Relaxed structures: GaLa on amorphous HfO2

The learned potential PET-MAD made the oxide and the electrode by melting and quenching. DFT then relaxed the atoms toward forces of 0.1 eV/Å.

A periodic stack of oxide and electrode (Ga22Hf42La21O84), relaxed in r2SCAN:
169
Lattice="10.5 0 0 0 10.5 0 0 0 25.5438" pbc="T T T"
O 6.89 1.252 0.084
O 4.204 3.901 0.112
O 9.684 0.628 0.204
Hf 8.287 5.8 0.305
Hf 3.025 2.28 0.442
O 1.414 6.344 0.492
Hf 6.295 3.236 0.715
O 4.254 8.959 0.942
Hf 5.419 0.158 0.972
O 8.254 3.824 1.002
O 3.978 6.427 1.059
O 1.543 8.941 1.055
Hf 5.777 7.349 1.176
O 6.953 9.31 1.284
O 9.569 8.539 1.53
O 4.754 2.04 1.656
O 9.845 5.692 1.716
O 2.261 0.837 1.812
O 2.084 3.552 1.842
Hf 0.134 10.342 1.809
Hf 10.337 3.772 1.875
O 7.561 6.702 1.945
Hf 0.57 7.24 2.227
O 5.675 4.547 2.309
Hf 3.724 4.897 2.422
O 10.416 1.799 2.659
O 2.478 7.645 2.946
Hf 3.151 9.579 2.896
O 8.77 10.395 2.936
O 6.927 2.395 2.951
Hf 7.92 8.469 3.016
O 5.088 10.485 2.962
O 5.772 7.937 3.095
Hf 1.87 2.177 3.557
O 1.041 9.759 3.567
O 1.195 5.77 3.657
Hf 7.055 4.458 3.784
Hf 8.584 1.584 3.948
O 9.021 3.71 3.908
O 3.619 3.284 3.96
O 4.286 5.941 4.032
Hf 5.171 1.758 4.082
O 9.643 7.759 4.095
O 3.2 0.732 4.295
O 7.27 6.282 4.491
O 3.713 8.755 4.786
Hf 2.634 6.845 4.866
Hf 0.413 4.445 5
O 7.389 8.776 4.983
O 6.907 1.079 5.082
O 5.931 3.758 5.216
Hf 5.595 7.571 5.15
O 0.948 2.555 5.35
Hf 0.186 9.313 5.383
O 9.404 0.523 5.549
O 2.275 4.974 5.899
Hf 8.599 7.032 5.917
O 1.123 7.612 6
O 4.4 1.765 6.242
O 9.395 5.224 6.225
Hf 3.641 10.318 6.219
Hf 4.05 3.835 6.315
O 1.579 10.363 6.26
O 4.097 6.888 6.45
Hf 7.59 10.289 6.511
O 5.556 9.492 6.628
O 6.838 6.902 6.837
O 9.203 8.782 6.857
La 0.461 1.572 7.518
La 7.777 4.394 8.093
La 2.176 6.477 8.052
La 5.512 7.842 8.536
Ga 7.941 1.159 8.837
Ga 2.627 9.696 8.842
La 4.882 1.446 8.916
Ga 2.47 3.507 8.868
Ga 4.787 4.688 9.005
La 9.771 8.933 9.444
Ga 9.552 2.41 10.194
Ga 7.966 6.588 10.354
Ga 2.106 7.976 10.856
Ga 4.244 9.53 10.94
La 0.584 5.007 11.003
Ga 3.63 3.558 11.119
La 1.581 0.966 11.25
La 6.922 3.384 11.78
La 7.186 9.867 11.79
La 4.775 6.488 11.894
Ga 4.723 1.309 12.143
Ga 0.233 8.603 12.591
Ga 9.674 2.551 12.784
La 8.721 6.423 13.39
Ga 1.729 6.49 13.727
La 3.233 9.647 13.848
Ga 1.202 1.69 14.224
La 3.599 3.475 14.265
Ga 0.314 4.186 14.328
Ga 6.281 8.255 14.307
Ga 6.111 5.052 14.398
La 9.179 0.194 14.618
Ga 5.938 1.126 14.56
Ga 0.794 8.392 15.338
La 3.95 6.812 15.957
Ga 8.82 8.12 16.025
Ga 7.018 6.469 16.217
Ga 0.357 2.501 16.523
La 7.75 3.413 16.504
La 2.52 0.361 16.695
La 0.504 5.664 16.994
La 6.245 9.581 17.137
O 7.413 4.291 18.645
La 9.829 9.406 18.605
O 9.999 6.954 18.751
O 2.43 1.031 18.911
Hf 7.786 6.385 18.852
O 7.54 8.494 19.106
Hf 1.094 2.614 19.227
O 5.263 10.27 19.393
O 4.796 2.76 19.549
O 1.333 4.635 19.581
O 6.125 6.146 19.908
O 9.918 2.137 20.038
Hf 3.968 1.105 20.226
Hf 6.025 4.192 20.159
Hf 0.445 6.359 20.464
Hf 6.719 9.493 20.64
O 8.951 5.853 20.74
O 8.817 10.3 20.675
O 2.31 2.529 21.017
O 2.568 6.511 21.02
O 0.355 8.231 21.175
O 7.484 3.476 21.345
Hf 8.579 1.736 21.446
O 2.846 9.855 21.369
Hf 2.598 4.447 21.522
O 6.662 0.864 21.564
O 5.22 8.466 21.73
O 4.612 4.497 21.803
O 7.852 8.398 22.065
O 0.551 5.103 22.185
Hf 3.228 8.039 22.17
O 4.298 1.341 22.323
Hf 9.731 9.352 22.33
Hf 8.649 4.872 22.401
O 0.519 0.465 22.744
O 9.46 3.019 22.853
O 6.851 5.695 22.935
Hf 2.647 0.479 23.096
Hf 6.413 7.666 23.238
O 8.503 0.676 23.396
Hf 5.982 1.167 23.517
O 2.747 4.46 23.564
O 1.9 7.089 23.66
Hf 4.922 4.817 23.857
O 4.532 6.925 23.859
O 3.012 9.248 23.91
O 6.129 3.121 24.06
O 6.318 9.703 24.137
Hf 10.276 1.794 24.219
Hf 0.988 5.366 24.236
O 9.427 5.681 24.167
O 9.582 8.76 24.182
O 1.788 1.667 24.52
O 4.275 0.969 24.863
O 7.313 7.582 25.08
Hf 8.182 9.722 25.144
O 0.312 3.559 25.351
Hf 2.762 7.792 25.423
O 6.321 5.296 25.517

A periodic stack of oxide and electrode (Ga22Hf42La21O84), relaxed in r2SCAN:
169
Lattice="10.5 0 0 0 10.5 0 0 0 25.8305" pbc="T T T"
O 0.261 2.234 0.021
O 4.458 9.468 0.01
O 5.256 3.921 0.263
O 2.681 4.535 0.311
O 9.225 7.641 0.305
O 7.086 9.179 0.378
O 9.424 0.117 0.578
Hf 1.077 0.419 0.569
O 7.476 5.739 0.643
Hf 0.578 4.102 0.732
Hf 4.246 5.755 0.783
O 2.862 7.359 0.77
Hf 0.752 7.318 0.941
Hf 7.423 3.647 0.969
O 5.365 1.313 1.354
Hf 3.642 2.808 1.378
Hf 7.356 7.579 1.487
O 5.361 7.276 1.798
O 2.449 10.117 1.923
Hf 4.035 8.898 1.974
O 1.789 3.171 2.223
O 9.678 3.459 2.187
Hf 9.018 1.422 2.28
O 0.406 5.728 2.271
O 0.434 0.774 2.543
O 4.257 4.61 2.491
O 0.274 8.256 2.66
O 7.229 2.822 2.792
O 7.657 0.236 3.19
O 8.17 8.07 3.201
O 3.992 2.169 3.333
Hf 5.875 1.297 3.426
O 2.967 8.047 3.52
O 4.967 9.873 3.453
O 7.48 5.589 3.709
Hf 1.221 9.751 3.655
Hf 0.598 3.552 3.871
Hf 9.759 6.783 3.95
O 9.333 2.265 4.355
Hf 4.103 3.932 4.412
Hf 7.947 3.757 4.679
O 2.235 4.752 4.666
O 9.802 4.868 4.701
O 5.937 3.034 4.874
Hf 7.953 9.515 4.918
O 10.103 9.93 4.857
Hf 2.777 6.782 4.997
O 4.725 5.788 5.09
O 0.839 7.332 5.123
O 2.565 10.361 5.092
O 1.114 2.254 5.296
Hf 6.7 6.5 5.293
O 6.155 0.479 5.38
Hf 4.467 9.582 5.521
O 8.661 7.5 5.575
O 6.229 8.447 5.74
Hf 9.436 1.236 6.222
O 3.804 2.888 6.274
O 7.418 5.018 6.292
O 3.517 8.013 6.293
O 7.846 2.495 6.47
Hf 2.318 1.364 6.55
Hf 5.733 1.988 6.811
O 8.531 9.918 6.896
O 4.223 0.402 7.089
La 0.115 8.566 7.102
O 0.687 0.406 7.332
La 3.188 4.569 8.068
La 8.226 4.3 8.407
La 7.175 8.708 8.566
Ga 7.212 1.278 9.36
La 0.165 1.761 9.444
Ga 1.837 7.052 9.389
Ga 5.475 3.184 9.469
Ga 5.566 5.873 9.552
La 3.992 0.485 9.68
Ga 9.638 7.311 9.968
Ga 0.611 4.851 10.105
Ga 1.045 9.105 10.737
Ga 9.081 10.215 11.128
Ga 6.424 10.07 11.283
La 4.146 7.868 11.449
Ga 9.001 5.369 11.609
La 3.393 3.825 11.66
Ga 6.453 5.481 11.93
La 7.384 2.351 12.43
Ga 0.126 3.478 12.473
La 1.213 6.671 12.85
Ga 4.361 0.39 12.861
La 1.128 0.442 13.134
La 8.07 8.116 13.052
Ga 4.296 2.383 14.511
Ga 1.883 3.624 14.537
La 4.909 5.732 14.468
Ga 3.166 8.686 14.519
La 8.732 5.287 14.778
Ga 9.899 2.488 15.237
Ga 0.588 8.542 15.348
Ga 6.847 2.7 15.603
Ga 6.911 7.762 15.952
La 5.369 10.353 15.956
La 8.77 10.276 16.248
La 1.768 0.757 16.438
Ga 0.92 4.422 16.794
La 4.129 3.671 17.33
Ga 6.572 5.778 17.38
La 3.528 7.532 17.509
La 9.44 7.015 17.811
La 8.473 3.353 18.426
O 9.264 9.575 18.5
O 1.326 0.553 18.75
O 1.557 7.295 18.896
O 4.044 2.232 19.282
O 3.603 5.253 19.264
Hf 1.638 5.278 19.397
Hf 0.688 9.161 19.357
O 7.66 1.612 19.912
Hf 5.399 5.863 20.031
O 4.627 7.803 20.009
O 1.363 3.215 20.11
Hf 8.039 10.142 20.054
Hf 2.36 1.501 20.166
O 6.337 3.974 20.189
O 9.87 7.54 20.177
O 5.827 10.414 20.33
Hf 5.653 1.941 20.553
O 9.28 4.114 20.553
O 2.166 9.648 20.866
O 9.995 10.223 20.881
Hf 4.291 9.387 21.123
O 7.583 8.833 21.442
O 1.463 5.305 21.487
O 7.045 6.213 21.46
O 3.904 1.145 21.619
Hf 8.862 7.388 21.831
Hf 0.304 3.508 21.927
Hf 7.76 4.193 21.87
O 4.473 5.804 22.019
O 1.302 1.571 22.082
O 6.428 2.643 22.324
Hf 0.677 10.043 22.514
O 9.281 5.545 22.817
O 9.118 2.853 22.921
O 4.697 8.572 22.936
Hf 2.693 5.311 23.032
Hf 5.862 6.859 23.178
O 9.988 8.486 23.156
O 3.841 3.56 23.317
Hf 2.861 1.78 23.623
O 1.439 3.691 23.585
O 2.186 7.098 23.622
O 2.49 10.164 23.584
O 6.85 4.925 23.749
O 7.689 7.513 23.949
O 10.288 0.366 24.088
Hf 5.641 3.295 24.06
O 4.808 1.341 24.213
O 7.661 0.214 24.252
Hf 3.129 8.492 24.588
O 4.652 6.515 24.738
Hf 9.008 1.888 24.814
Hf 8.832 5.886 24.798
Hf 8.906 9.287 24.846
O 6.988 2.348 25.232
O 0.305 5.823 25.427
Hf 5.994 0.344 25.509
O 9.018 3.974 25.454
O 1.188 9.012 25.596
O 2.693 1.628 25.716

A periodic stack of oxide and electrode (Ga22Hf42La21O84), relaxed in r2SCAN:
169
Lattice="10.5 0 0 0 10.5 0 0 0 25.3888" pbc="T T T"
Hf 5.546 1.653 0.244
Hf 0.374 1.682 0.34
Hf 8.151 4.638 0.32
Hf 5.568 6.654 0.327
Hf 8.715 9.162 0.402
O 1.817 0.235 0.528
O 6.874 8.504 0.633
O 4.423 10.446 0.779
O 2.141 7.76 0.893
O 1.616 5.31 1.086
O 10.06 7.845 1.113
O 1.871 2.814 1.371
O 4.304 5.235 1.446
O 7.061 5.881 1.566
O 6.844 0.805 1.673
O 4.591 7.835 1.746
O 4.376 2.305 1.845
O 9.412 4.794 2.018
O 10.049 2.184 2.14
Hf 5.823 9.515 2.143
Hf 2.927 0.848 2.219
Hf 3.008 6.574 2.314
O 6.936 3.45 2.432
Hf 0.753 4.084 2.579
O 8.797 9.575 2.555
Hf 4.937 3.865 3.034
O 1.343 9.697 2.998
Hf 8.183 1.969 3.064
Hf 10.421 8.137 3.064
O 1.04 6.408 3.249
O 4.187 10.14 3.306
O 2.934 4.595 3.474
Hf 7.899 5.335 3.539
O 2.221 1.617 3.915
O 8.873 7.059 3.88
O 6.36 8.897 3.973
O 5.882 5.34 4.133
O 3.308 7.283 4.221
O 8.716 3.567 4.304
O 7.062 1.032 4.505
O 9.611 1 4.61
Hf 8.138 9.777 4.591
O 4.729 2.752 4.666
O 0.892 3.978 4.746
Hf 1.061 0.021 4.809
Hf 2.036 5.892 5.043
O 10.148 8.996 4.969
Hf 4.433 8.995 5.061
Hf 2.792 2.932 5.475
Hf 9.937 2.747 5.831
O 7.8 5.755 5.791
O 2.595 9.616 5.768
O 0.584 6.674 6.077
O 1.176 1.564 6.197
O 3.38 4.919 6.218
Hf 5.786 5.639 6.195
Hf 6.043 1.819 6.316
Hf 9.134 7.217 6.329
O 5.139 7.546 6.315
O 8.027 8.982 6.41
O 5.21 10.35 6.351
O 8.127 2.148 6.698
O 3.873 2.134 6.94
O 5.979 3.803 6.965
La 2.982 0.253 7.878
La 9.419 0.319 8.063
La 6.167 8.713 8.213
La 1.465 6.108 8.305
La 8.167 3.977 8.436
Ga 0.747 3.043 8.527
La 4.135 3.787 8.744
Ga 6.226 1.315 9.352
Ga 6.331 5.95 9.812
La 9.254 7.556 9.928
Ga 1.418 8.997 9.923
Ga 3.985 6.797 10.268
Ga 3.976 9.403 10.521
Ga 8.013 0.039 10.726
Ga 0.132 4.449 10.685
Ga 6.189 3.577 11.004
La 0.976 1.22 11.175
Ga 1.518 6.857 11.366
Ga 8.217 5.013 11.529
La 3.201 4.373 12.189
La 6.968 8.039 12.227
La 5.31 1.004 12.408
Ga 0.064 8.815 12.657
La 3.521 8.157 13.53
La 8.904 1.079 13.743
Ga 2.58 1.573 13.702
La 10.334 5.604 13.664
La 6.357 5.048 14.057
Ga 1.342 10.093 14.476
Ga 8.889 8.406 14.737
Ga 6.419 9.663 14.909
Ga 4.21 2.891 14.997
Ga 3.077 5.08 15.204
Ga 6.428 1.897 15.603
Ga 8.491 3.67 15.673
La 1.101 2.738 16.23
La 1.847 7.437 16.407
Ga 10.21 10.005 16.352
Ga 5.279 7.76 16.509
La 3.844 0.155 16.622
La 8.713 6.361 17.162
La 5.461 4.337 17.485
O 2.098 1.511 17.889
La 8.51 1.56 17.983
O 0.094 7.333 18.47
O 2.615 8.715 18.478
Hf 0.68 9.257 18.856
O 4.446 0.305 19.191
Hf 4.505 8.629 19.234
O 4.055 3.298 19.348
O 7.24 0.509 19.483
O 6.892 3.279 19.591
O 8.783 5.371 19.555
Hf 2.861 1.603 19.686
O 4.8 6.361 19.792
O 6.492 8.461 19.781
O 9.597 2.519 19.898
Hf 6.915 6.544 19.911
O 9.663 10.158 19.923
O 1.654 0.02 20.307
O 1.687 5.388 20.306
Hf 0.009 6.423 20.293
Hf 5.855 1.643 20.359
Hf 3.569 4.915 20.424
Hf 8.376 3.817 20.918
Hf 7.888 9.581 20.879
O 8.683 7.564 20.97
O 0.913 8.086 20.966
Hf 10.448 1.16 21.19
O 1.717 2.478 21.226
O 3.991 8.785 21.418
O 4.093 1.537 21.469
O 6.218 0.061 21.583
O 6.968 5.43 21.686
O 9.792 5.407 21.995
Hf 2.112 9.238 22.024
O 6.846 2.652 22.128
O 4.316 4.266 22.074
O 8.79 0.374 22.259
O 9.629 2.695 22.391
O 7.014 8.317 22.688
O 1.171 0.449 22.785
Hf 2.788 1.76 22.929
Hf 8.354 6.778 22.963
Hf 5.403 9.462 22.971
Hf 5.981 4.363 23.204
Hf 10.421 4.191 23.527
O 3.518 10.356 23.516
Hf 8.121 1.784 23.629
O 1.756 8.308 23.81
O 1.635 5.385 23.955
O 9.425 8.096 24.11
O 6.425 0.516 24.174
O 1.439 2.845 24.205
O 6.997 5.961 24.345
O 4.684 8.123 24.445
O 4.028 2.564 24.459
O 4.555 5.269 24.457
O 9.618 5.679 24.72
O 6.742 3.188 24.918
O 9.444 3.035 25.023
Hf 0.706 6.998 24.979
O 9.265 0.486 25.123
Hf 2.895 4.259 25.176
Hf 3.106 9.163 25.199
